Relaxed structures from a DFT study of O on Si's site in Si (Fd-3m)

They can include metastable forms, forms that only their symmetry keeps from distorting, and reference structures, such as a clean host or a free molecule. Many lattices were held, and may come from another functional. Learned potentials proposed many of the starting structures, and made any amorphous part.

A supercell with the defect (1 O and 215 Si atoms, charge -1, net moment 1 μB), relaxed in r2SCAN:
216
Lattice="16.3327 0 0 0 0 16.3327 0 -16.3327 0" pbc="T T T"
Si 0.682 -15.651 0.681
Si 6.138 -15.652 0.674
Si 11.562 -15.652 0.684
Si 3.411 -12.922 0.681
Si 8.849 -12.931 0.676
Si 14.29 -12.923 0.682
Si 0.681 -10.194 0.674
Si 6.126 -10.207 0.68
Si 11.571 -10.208 0.675
Si 3.402 -7.484 0.675
Si 8.847 -7.486 0.68
Si 14.291 -7.5 0.676
Si 0.681 -4.771 0.684
Si 6.125 -4.762 0.675
Si 11.562 -4.77 0.682
Si 3.409 -2.043 0.682
Si 8.833 -2.041 0.675
Si 14.289 -2.043 0.683
Si 4.782 -14.285 2.031
Si 10.204 -14.291 2.045
Si 15.654 -14.286 2.037
Si 2.048 -11.551 2.031
Si 7.489 -11.57 2.04
Si 12.931 -11.564 2.043
Si 4.763 -8.843 2.04
Si 10.21 -8.849 2.04
Si 15.652 -8.848 2.046
Si 2.041 -6.129 2.045
Si 7.484 -6.123 2.04
Si 12.925 -6.142 2.032
Si 4.768 -3.402 2.044
Si 10.191 -3.407 2.032
Si 15.651 -3.407 2.039
Si 2.047 -0.679 2.037
Si 7.485 -0.681 2.046
Si 12.926 -0.681 2.039
Si 8.843 -15.653 3.409
Si 14.291 -15.651 3.395
Si 3.418 -15.647 3.384
Si 0.686 -12.915 3.384
Si 6.132 -12.929 3.41
Si 11.567 -12.928 3.402
Si 3.404 -10.2 3.41
Si 8.849 -10.21 3.404
Si 14.291 -10.207 3.408
Si 0.68 -7.49 3.409
Si 6.122 -7.484 3.404
Si 11.567 -7.493 3.409
Si 3.404 -4.765 3.402
Si 8.839 -4.765 3.409
Si 14.286 -4.78 3.385
Si 0.682 -2.042 3.395
Si 6.126 -2.041 3.408
Si 11.552 -2.046 3.385
Si 2.063 -14.27 4.724
Si 12.908 -3.424 4.723
Si 7.488 -14.293 4.778
Si 12.932 -14.291 4.758
Si 4.768 -11.565 4.768
Si 10.209 -11.572 4.77
Si 15.659 -11.567 4.76
Si 12.93 -8.851 4.777
Si 2.04 -8.844 4.778
Si 7.486 -8.847 4.763
Si 4.761 -6.124 4.77
Si 10.204 -6.129 4.768
Si 15.646 -6.128 4.761
Si 2.042 -3.401 4.758
Si 7.482 -3.402 4.777
Si 4.766 -0.673 4.76
Si 10.204 -0.687 4.761
Si 15.654 -0.679 4.751
Si 6.118 -15.651 6.138
Si 11.567 -15.655 6.114
Si 0.708 -15.625 6.069
Si 3.405 -12.928 6.125
Si 8.858 -12.935 6.141
Si 14.295 -12.929 6.114
Si 0.681 -10.215 6.138
Si 6.128 -10.205 6.132
Si 11.572 -10.221 6.139
Si 3.397 -7.474 6.141
Si 8.842 -7.49 6.132
Si 14.288 -7.483 6.137
Si 0.678 -4.765 6.114
Si 6.112 -4.761 6.14
Si 11.566 -4.767 6.125
Si 14.264 -2.069 6.065
Si 3.403 -2.038 6.114
Si 8.85 -2.045 6.137
Si 15.684 -14.281 7.443
Si 15.618 -3.412 7.44
Si 12.921 -0.714 7.44
Si 2.051 -0.648 7.443
Si 4.751 -14.291 7.501
Si 10.228 -14.303 7.496
Si 2.042 -11.581 7.5
Si 7.489 -11.571 7.493
Si 12.941 -11.589 7.495
Si 10.208 -8.852 7.492
Si 4.761 -8.843 7.492
Si 15.651 -8.848 7.493
Si 2.029 -6.105 7.497
Si 7.48 -6.124 7.492
Si 12.928 -6.116 7.498
Si 4.743 -3.391 7.495
Si 10.217 -3.405 7.499
Si 7.484 -0.682 7.494
Si 14.496 -15.861 8.709
Si 0.47 -1.835 8.709
Si 8.855 -15.661 8.854
Si 3.373 -15.642 8.862
Si 0.691 -12.96 8.862
Si 11.672 -13.034 8.866
Si 6.122 -12.93 8.853
Si 3.403 -10.211 8.853
Si 8.868 -10.232 8.857
Si 14.297 -10.221 8.855
Si 0.672 -7.477 8.854
Si 6.1 -7.464 8.856
Si 11.567 -7.487 8.852
Si 8.846 -4.766 8.852
Si 3.298 -4.66 8.866
Si 14.28 -4.738 8.857
Si 11.594 -2.053 8.857
Si 6.112 -2.035 8.856
O 15.643 -0.689 9.091
Si 13.109 -14.469 10.188
Si 7.489 -14.295 10.208
Si 4.75 -11.583 10.219
Si 10.263 -11.624 10.197
Si 15.658 -11.59 10.211
Si 12.934 -8.851 10.208
Si 2.038 -8.844 10.208
Si 7.485 -8.847 10.207
Si 4.709 -6.069 10.197
Si 10.22 -6.113 10.215
Si 15.647 -6.104 10.208
Si 7.482 -3.399 10.208
Si 1.863 -3.223 10.189
Si 4.742 -0.675 10.212
Si 10.229 -0.685 10.208
Si 1.963 -14.37 10.269
Si 13.006 -3.327 10.258
Si 0.555 -15.778 11.584
Si 6.118 -15.652 11.568
Si 11.618 -15.682 11.57
Si 3.37 -12.963 11.558
Si 14.323 -12.982 11.573
Si 8.864 -12.942 11.566
Si 0.681 -10.215 11.567
Si 6.121 -10.211 11.566
Si 11.58 -10.226 11.566
Si 3.391 -7.469 11.565
Si 8.85 -7.483 11.565
Si 14.291 -7.479 11.565
Si 6.107 -4.753 11.566
Si 0.65 -4.715 11.57
Si 11.601 -4.732 11.553
Si 3.35 -2.01 11.574
Si 8.854 -2.042 11.565
Si 14.4 -1.933 11.595
Si 4.754 -14.292 12.93
Si 10.239 -14.305 12.911
Si 2.041 -11.579 12.93
Si 7.496 -11.571 12.921
Si 12.947 -11.598 12.911
Si 10.212 -8.854 12.92
Si 4.762 -8.837 12.921
Si 15.654 -8.845 12.922
Si 2.028 -6.094 12.911
Si 7.479 -6.12 12.92
Si 12.932 -6.113 12.926
Si 4.735 -3.386 12.911
Si 10.22 -3.401 12.926
Si 7.488 -0.679 12.922
Si 15.683 -14.319 12.951
Si 15.626 -3.379 12.953
Si 12.953 -0.707 12.953
Si 2.014 -0.65 12.952
Si 3.402 -15.652 14.303
Si 8.861 -15.655 14.277
Si 14.285 -15.647 14.307
Si 0.68 -12.931 14.303
Si 6.127 -12.93 14.28
Si 11.576 -12.936 14.287
Si 3.402 -10.206 14.28
Si 8.85 -10.209 14.288
Si 14.296 -10.22 14.276
Si 0.677 -7.472 14.277
Si 6.124 -7.484 14.288
Si 11.571 -7.486 14.28
Si 3.397 -4.757 14.287
Si 8.847 -4.761 14.28
Si 14.291 -4.764 14.303
Si 0.686 -2.048 14.308
Si 6.113 -2.037 14.276
Si 11.568 -2.042 14.303
Si 7.496 -14.292 15.637
Si 4.769 -11.564 15.643
Si 10.213 -11.571 15.646
Si 12.933 -8.855 15.636
Si 2.041 -8.836 15.637
Si 7.487 -8.846 15.649
Si 4.762 -6.12 15.646
Si 10.206 -6.127 15.643
Si 7.478 -3.4 15.636
Si 2.048 -14.285 15.66
Si 12.928 -14.29 15.662
Si 15.656 -11.563 15.654
Si 15.649 -6.13 15.656
Si 2.043 -3.405 15.662
Si 12.925 -3.407 15.66
Si 4.77 -0.677 15.654
Si 10.203 -0.684 15.656
Si 15.652 -0.681 15.657

A supercell with the defect (1 O and 63 Si atoms, charge -1, net moment 1 μB), relaxed in r2SCAN:
64
Lattice="10.8884 0 0 0 0 10.8885 0 -10.8885 0" pbc="T T T"
Si 5.999 -10.335 0.653
Si 0.712 -10.218 0.667
Si 3.432 -7.529 0.681
Si 8.835 -7.498 0.664
Si 0.686 -4.758 0.667
Si 6.114 -4.732 0.667
Si 8.803 -2.012 0.681
Si 3.404 -2.04 0.754
Si 4.817 -8.868 2.037
Si 10.23 -8.841 2.018
Si 2.053 -6.141 2.012
Si 7.492 -6.103 2.017
Si 10.191 -3.391 2.012
Si 7.466 -0.628 2.038
Si 4.765 -3.397 2.061
Si 2.046 -0.679 2.061
Si 3.411 -10.189 3.403
Si 8.868 -10.2 3.394
Si 0.689 -7.483 3.397
Si 6.133 -7.465 3.392
Si 3.403 -4.785 3.393
Si 8.85 -4.755 3.397
Si 0.659 -2.041 3.393
Si 6.143 -2.033 3.404
Si 7.521 -8.811 4.737
Si 2.018 -3.426 4.726
Si 2.045 -8.842 4.77
Si 4.77 -6.125 4.767
Si 10.212 -6.12 4.759
Si 7.491 -3.398 4.77
Si 4.768 -0.675 4.756
Si 10.207 -0.675 4.768
Si 0.672 -10.2 6.133
Si 6.157 -10.176 6.078
Si 3.406 -7.484 6.136
Si 8.861 -7.471 6.148
Si 0.675 -4.769 6.137
Si 6.132 -4.771 6.133
Si 3.375 -2.068 6.072
Si 8.849 -2.04 6.136
Si 4.735 -3.407 7.449
Si 2.036 -0.709 7.449
Si 4.801 -8.838 7.461
Si 10.213 -8.847 7.512
Si 2.043 -6.131 7.501
Si 7.485 -6.12 7.512
Si 10.202 -3.402 7.501
Si 7.495 -0.644 7.461
Si 3.605 -10.419 8.727
Si 5.914 -1.839 8.728
Si 8.825 -10.191 8.874
Si 0.743 -7.546 8.875
Si 6.141 -7.507 8.874
Si 3.401 -4.758 8.855
Si 8.787 -4.702 8.875
Si 0.686 -2.043 8.855
O 4.704 -0.74 9.112
Si 2.199 -8.995 10.178
Si 4.767 -6.127 10.207
Si 10.208 -6.125 10.206
Si 2.07 -3.373 10.231
Si 7.338 -3.245 10.178
Si 10.205 -0.677 10.207
Si 7.427 -8.906 10.285

A supercell with the defect (1 O and 63 Si atoms, charge -1, net moment 1 μB), relaxed in HSE06:
64
Lattice="10.8884 0 0 0 0 10.8885 0 -10.8885 0" pbc="T T T"
Si 5.986 -10.348 0.642
Si 0.713 -10.218 0.668
Si 3.436 -7.53 0.682
Si 8.834 -7.498 0.665
Si 0.685 -4.759 0.669
Si 6.114 -4.731 0.668
Si 8.803 -2.009 0.682
Si 3.403 -2.04 0.756
Si 4.822 -8.869 2.035
Si 10.232 -8.84 2.018
Si 2.055 -6.142 2.011
Si 7.493 -6.101 2.017
Si 10.191 -3.39 2.012
Si 7.464 -0.622 2.036
Si 4.767 -3.398 2.063
Si 2.046 -0.677 2.064
Si 3.413 -10.187 3.403
Si 8.868 -10.199 3.393
Si 0.69 -7.482 3.398
Si 6.134 -7.465 3.392
Si 3.403 -4.786 3.394
Si 8.85 -4.754 3.398
Si 0.657 -2.041 3.394
Si 6.145 -2.03 3.402
Si 7.524 -8.808 4.736
Si 2.018 -3.426 4.725
Si 2.046 -8.842 4.77
Si 4.77 -6.127 4.768
Si 10.213 -6.119 4.759
Si 7.49 -3.397 4.769
Si 4.77 -0.674 4.755
Si 10.205 -0.674 4.768
Si 0.671 -10.2 6.132
Si 6.159 -10.174 6.075
Si 3.406 -7.486 6.137
Si 8.862 -7.47 6.149
Si 0.676 -4.769 6.137
Si 6.133 -4.772 6.132
Si 3.376 -2.068 6.07
Si 8.847 -2.039 6.138
Si 4.733 -3.408 7.446
Si 2.036 -0.711 7.446
Si 4.804 -8.839 7.462
Si 10.214 -8.846 7.513
Si 2.044 -6.131 7.501
Si 7.486 -6.119 7.513
Si 10.202 -3.401 7.501
Si 7.494 -0.641 7.462
Si 3.606 -10.423 8.725
Si 5.91 -1.838 8.725
Si 8.824 -10.189 8.876
Si 0.744 -7.547 8.876
Si 6.144 -7.508 8.876
Si 3.401 -4.758 8.856
Si 8.786 -4.7 8.877
Si 0.686 -2.043 8.856
O 4.693 -0.75 9.104
Si 2.202 -8.996 10.179
Si 4.768 -6.127 10.207
Si 10.207 -6.126 10.207
Si 2.068 -3.376 10.232
Si 7.337 -3.242 10.179
Si 10.206 -0.676 10.207
Si 7.425 -8.908 10.291

A supercell with the defect (1 O and 63 Si atoms, charge -1, net moment 1 μB), relaxed in PBEsol:
64
Lattice="10.8884 0 0 0 0 10.8885 0 -10.8885 0" pbc="T T T"
Si 0.712 -4.733 0.647
Si 5.91 -10.425 0.675
Si 0.718 -10.226 0.673
Si 3.423 -7.531 0.679
Si 8.814 -7.519 0.658
Si 6.108 -4.726 0.673
Si 8.802 -2.021 0.679
Si 3.583 -1.861 0.691
Si 4.785 -8.882 2.049
Si 10.228 -8.843 2.011
Si 2.046 -6.135 2.005
Si 7.489 -6.105 2.011
Si 10.198 -3.399 2.005
Si 4.756 -3.37 2.051
Si 2.074 -0.689 2.052
Si 7.452 -0.659 2.05
Si 3.387 -10.189 3.43
Si 8.859 -10.199 3.381
Si 0.683 -7.479 3.393
Si 6.133 -7.475 3.381
Si 3.402 -4.774 3.374
Si 8.853 -4.761 3.393
Si 6.143 -2.056 3.43
Si 0.669 -2.043 3.374
Si 7.52 -8.813 4.734
Si 4.764 -6.124 4.747
Si 2.014 -3.431 4.72
Si 10.208 -0.68 4.747
Si 2.03 -8.83 4.785
Si 10.21 -6.123 4.762
Si 7.503 -3.414 4.785
Si 4.767 -0.677 4.763
Si 0.655 -10.199 6.133
Si 6.157 -10.176 6.077
Si 3.397 -7.462 6.135
Si 0.676 -4.769 6.14
Si 6.134 -4.789 6.133
Si 3.37 -2.073 6.071
Si 8.871 -2.047 6.135
Si 8.858 -7.474 6.15
Si 4.799 -8.82 7.446
Si 4.727 -3.424 7.444
Si 2.02 -0.717 7.443
Si 7.513 -0.646 7.447
Si 10.199 -8.851 7.522
Si 2.039 -6.119 7.517
Si 7.481 -6.133 7.523
Si 10.214 -3.406 7.517
Si 3.597 -10.404 8.698
Si 5.928 -1.846 8.699
Si 8.813 -10.197 8.887
Si 0.739 -7.55 8.876
Si 6.135 -7.52 8.887
Si 3.394 -4.742 8.878
Si 8.783 -4.705 8.877
Si 0.701 -2.05 8.878
O 4.743 -0.7 9.071
Si 2.196 -9 10.172
Si 4.764 -6.126 10.212
Si 10.207 -6.126 10.209
Si 7.333 -3.248 10.172
Si 10.206 -0.68 10.212
Si 7.375 -8.958 10.307
Si 2.145 -3.299 10.276

A supercell with the defect (1 O and 63 Si atoms, charge -1, net moment 1 μB), relaxed in RPBE:
64
Lattice="10.8884 0 0 0 0 10.8885 0 -10.8885 0" pbc="T T T"
Si 0.708 -4.737 0.649
Si 5.92 -10.413 0.675
Si 0.717 -10.225 0.672
Si 3.425 -7.53 0.678
Si 8.816 -7.517 0.657
Si 6.108 -4.727 0.672
Si 8.803 -2.02 0.678
Si 3.557 -1.887 0.702
Si 4.79 -8.879 2.048
Si 10.228 -8.843 2.011
Si 2.047 -6.137 2.005
Si 7.49 -6.105 2.011
Si 10.196 -3.398 2.006
Si 7.455 -0.654 2.049
Si 4.757 -3.375 2.054
Si 2.069 -0.687 2.054
Si 3.391 -10.189 3.426
Si 8.86 -10.199 3.382
Si 0.684 -7.48 3.392
Si 6.133 -7.473 3.382
Si 3.402 -4.777 3.376
Si 8.853 -4.76 3.392
Si 6.144 -2.053 3.426
Si 0.667 -2.042 3.377
Si 7.52 -8.812 4.733
Si 2.014 -3.43 4.72
Si 2.032 -8.831 4.782
Si 4.766 -6.124 4.75
Si 10.21 -6.122 4.761
Si 7.501 -3.412 4.782
Si 4.767 -0.677 4.761
Si 10.208 -0.678 4.751
Si 0.657 -10.199 6.132
Si 6.158 -10.175 6.075
Si 3.398 -7.465 6.134
Si 8.859 -7.474 6.148
Si 0.675 -4.769 6.139
Si 6.134 -4.786 6.132
Si 3.371 -2.073 6.07
Si 8.868 -2.046 6.134
Si 4.799 -8.821 7.446
Si 4.728 -3.423 7.443
Si 2.021 -0.716 7.443
Si 7.511 -0.645 7.447
Si 10.201 -8.85 7.52
Si 2.04 -6.12 7.514
Si 7.482 -6.131 7.521
Si 10.212 -3.405 7.515
Si 3.593 -10.402 8.701
Si 5.93 -1.85 8.702
Si 8.814 -10.196 8.885
Si 0.739 -7.548 8.876
Si 6.136 -7.519 8.885
Si 3.395 -4.744 8.875
Si 8.784 -4.705 8.877
Si 0.7 -2.049 8.875
O 4.74 -0.703 9.094
Si 2.194 -8.997 10.173
Si 4.765 -6.126 10.211
Si 10.207 -6.126 10.208
Si 7.335 -3.249 10.173
Si 10.206 -0.679 10.211
Si 7.38 -8.953 10.305
Si 2.135 -3.309 10.273
